Relaxed structures: Fm-3m Ca(110) on Pm-3m MgAu(110)

2 cells of Ca(110) on 3 of MgAu(110), with [001] along [1-11]; the film is strained by +1.4% and +1.4% in the plane and −0.4% along its normal. The learned potential PET-MAD placed the film on the substrate, for up to three pairs of terminations. DFT then relaxed up to 6 Å on each side of the interface, with the rest of the substrate held and the rest of the film rigid, and the same atoms of each slab alone.

The interface (Au15Ca12Mg15), relaxed in r2SCAN+rVV10:
42
Lattice="3.2533 4.6009 0 -6.5066 4.6009 0 0 0 34.56" pbc="T T F"
Mg -0.001 0 6.75
Mg -3.254 4.601 6.75
Mg -0.001 4.601 6.75
Au -1.626 2.298 6.913
Au -4.88 6.899 6.913
Au -1.626 6.899 6.913
Mg -0.002 2.301 9.109
Au -4.883 4.6 9.106
Au -1.63 4.6 9.106
Au 1.623 4.6 9.106
Mg -3.255 6.902 9.109
Mg -0.002 6.902 9.109
Mg 0 0 11.401
Au -1.627 2.3 11.401
Au 1.627 2.3 11.401
Mg -3.253 4.601 11.401
Mg 0 4.601 11.401
Au -1.627 6.901 11.401
Mg -0.048 2.348 13.616
Au -4.765 4.564 13.608
Au 1.553 4.606 13.651
Mg -3.339 6.91 13.722
Au -1.649 4.667 13.881
Mg -3.182 2.305 13.951
Mg 0.113 0.249 15.63
Mg 0.159 4.249 16.04
Au -1.876 7.077 15.98
Mg -3.19 4.594 16.341
Au -1.563 2.091 16.722
Au -5.181 6.206 17.679
Ca 2.804 3.966 18.451
Ca -0.663 6.378 18.455
Ca -0.606 2.82 19.682
Ca -3.872 5.204 20.177
Ca -0.623 6.321 22.138
Ca 2.599 4.038 22.156
Ca -0.641 2.878 24.065
Ca -3.894 5.179 24.065
Ca 2.606 4.024 25.996
Ca -0.648 6.325 25.996
Ca -0.649 2.877 27.859
Ca -3.903 5.177 27.859

The strained slab of Fm-3m Ca(110) alone (Ca12), relaxed in r2SCAN+rVV10:
12
Lattice="3.2533 4.6009 0 -6.5066 4.6009 0 0 0 23.04" pbc="T T F"
Ca 2.646 4.026 6.761
Ca -0.618 6.325 6.76
Ca -0.623 2.876 8.601
Ca -3.875 5.177 8.606
Ca 2.628 4.034 10.524
Ca -0.625 6.334 10.523
Ca -0.627 2.888 12.486
Ca -3.881 5.189 12.486
Ca 2.619 4.035 14.418
Ca -0.634 6.335 14.418
Ca -0.635 2.887 16.28
Ca -3.889 5.187 16.28
